Relaxed structures from a DFT study of gaseous EtCpH; name: 1-ethylcyclopentadiene

They can include metastable forms and fragments. An ion may have rearranged or come apart. Learned potentials proposed many of the starting structures.

The cation of the molecule with SMILES CCC1=CC=CC1 (7 C and 10 H atoms, charge +1, doublet), relaxed in ωB97X-D3(BJ):
17
pbc="F F F"
C -1.927 -0.016 -1.5
C -1.341 -0.601 -0.219
C 0 -0.121 0.17
C 0.807 0.815 -0.509
C 2.015 0.999 0.194
C 2.013 0.188 1.329
C 0.735 -0.581 1.398
H -2.045 1.076 -1.428
H -1.297 -0.246 -2.373
H -2.92 -0.445 -1.687
H -1.279 -1.707 -0.268
H -2.006 -0.425 0.651
H 0.531 1.321 -1.436
H 2.825 1.668 -0.104
H 2.82 0.117 2.063
H 0.168 -0.369 2.323
H 0.902 -1.674 1.395

The neutral form of the molecule with SMILES [CH2]C1=CC=CC1 (6 C and 7 H atoms, doublet), relaxed in ωB97X-D3(BJ):
13
pbc="F F F"
C 2.06 -0.26 0.091
C 0.703 -0.161 0.009
C -0.219 -1.193 -0.356
C -1.548 -0.681 -0.313
C -1.537 0.639 0.062
C -0.119 1.089 0.295
H 2.678 0.595 0.381
H 2.569 -1.202 -0.13
H 0.065 -2.212 -0.623
H -2.444 -1.262 -0.545
H -2.412 1.282 0.178
H 0.037 1.448 1.327
H 0.166 1.919 -0.375

The cation of the molecule with SMILES [CH2]C1=CC=CC1 (6 C and 7 H atoms, charge +1, singlet), relaxed in ωB97X-D3(BJ):
13
pbc="F F F"
C 2.047 -0.276 0.079
C 0.704 -0.124 0.018
C -0.206 -1.169 -0.348
C -1.532 -0.702 -0.318
C -1.506 0.627 0.062
C -0.124 1.104 0.305
H 2.706 0.551 0.366
H 2.516 -1.236 -0.157
H 0.1 -2.186 -0.614
H -2.422 -1.288 -0.554
H -2.391 1.263 0.173
H -0.012 1.477 1.341
H 0.119 1.96 -0.352

The anion of the molecule with SMILES [CH2]C1=CC=CC1 (6 C and 7 H atoms, charge -1, singlet), relaxed in ωB97X-D3(BJ):
13
pbc="F F F"
C 2.082 -0.234 0.094
C 0.705 -0.204 -0.004
C -0.234 -1.217 -0.364
C -1.555 -0.669 -0.31
C -1.567 0.652 0.063
C -0.121 1.063 0.293
H 2.649 0.656 0.391
H 2.649 -1.147 -0.121
H 0.02 -2.246 -0.635
H -2.46 -1.247 -0.544
H -2.437 1.302 0.18
H 0.069 1.403 1.328
H 0.201 1.887 -0.371

The neutral form of the molecule with SMILES [C]1=CC=CC1 (5 C and 5 H atoms, doublet), relaxed in ωB97X-D3(BJ):
10
pbc="F F F"
C -1.216 -0.614 0.174
C -1.211 0.712 0.247
C 0.197 1.127 0.028
C 0.97 0.049 -0.165
C 0.129 -1.206 -0.089
H -2.041 1.381 0.429
H 0.529 2.159 0.028
H 2.037 0.042 -0.347
H 0.452 -1.872 0.717
H 0.154 -1.779 -1.021

The cation of the molecule with SMILES [C]1=CC=CC1 (5 C and 5 H atoms, charge +1, singlet), relaxed in ωB97X-D3(BJ):
10
pbc="F F F"
C -1.052 -0.414 -0.25
C -1.209 0.746 0.343
C 0.197 1.125 0.104
C 0.97 0.015 -0.108
C 0.153 -1.258 -0.099
H -2.04 1.311 0.739
H 0.5 2.147 -0.094
H 1.952 0.041 -0.569
H 0.112 -1.789 0.854
H 0.417 -1.923 -0.92

The anion of the molecule with SMILES [C]1=CC=CC1 (5 C and 5 H atoms, charge -1, singlet), relaxed in ωB97X-D3(BJ):
10
pbc="F F F"
C -1.319 -0.671 0.256
C -1.216 0.657 -0.062
C 0.175 1.096 -0.268
C 1.008 0.055 -0.087
C 0.146 -1.139 0.255
H -2.053 1.35 -0.161
H 0.488 2.109 -0.528
H 2.092 0.068 -0.172
H 0.405 -1.566 1.235
H 0.275 -1.959 -0.468

The neutral form of the molecule with SMILES C[CH]C1=CC=CC1 (7 C and 9 H atoms, doublet), relaxed in ωB97X-D3(BJ):
16
pbc="F F F"
C 2.346 0.702 0.388
C 1.104 0.954 -0.413
C -0.072 0.269 -0.29
C -1.27 0.49 -1.038
C -2.275 -0.428 -0.615
C -1.787 -1.241 0.376
C -0.356 -0.877 0.675
H 2.648 1.603 0.95
H 2.214 -0.117 1.11
H 3.197 0.442 -0.266
H 1.148 1.757 -1.16
H -1.385 1.25 -1.814
H -3.287 -0.472 -1.024
H -2.333 -2.039 0.883
H 0.329 -1.728 0.511
H -0.223 -0.566 1.727

The cation of the molecule with SMILES C[CH]C1=CC=CC1 (7 C and 9 H atoms, charge +1, singlet), relaxed in ωB97X-D3(BJ):
16
pbc="F F F"
C 2.296 0.724 -0.628
C 0.848 0.842 -0.897
C -0.153 0.189 -0.233
C -1.528 0.346 -0.541
C -2.325 -0.454 0.312
C -1.483 -1.126 1.168
C -0.058 -0.791 0.91
H 2.704 1.725 -0.404
H 2.537 0.035 0.19
H 2.809 0.4 -1.551
H 0.548 1.519 -1.708
H -1.913 0.999 -1.332
H -3.413 -0.521 0.29
H -1.805 -1.824 1.948
H 0.521 -1.699 0.662
H 0.415 -0.364 1.814

The anion of the molecule with SMILES C[CH]C1=CC=CC1 (7 C and 9 H atoms, charge -1, singlet), relaxed in ωB97X-D3(BJ):
16
pbc="F F F"
C 2.479 -0.027 0.474
C 1.214 -0.832 0.347
C 0.016 -0.229 0.037
C -0.268 1.151 -0.21
C -1.666 1.287 -0.498
C -2.333 0.089 -0.457
C -1.316 -0.986 -0.11
H 2.41 0.758 1.259
H 2.736 0.516 -0.463
H 3.348 -0.661 0.727
H 1.256 -1.917 0.506
H 0.46 1.966 -0.188
H -2.148 2.248 -0.724
H -3.398 -0.082 -0.634
H -1.23 -1.763 -0.895
H -1.56 -1.518 0.83
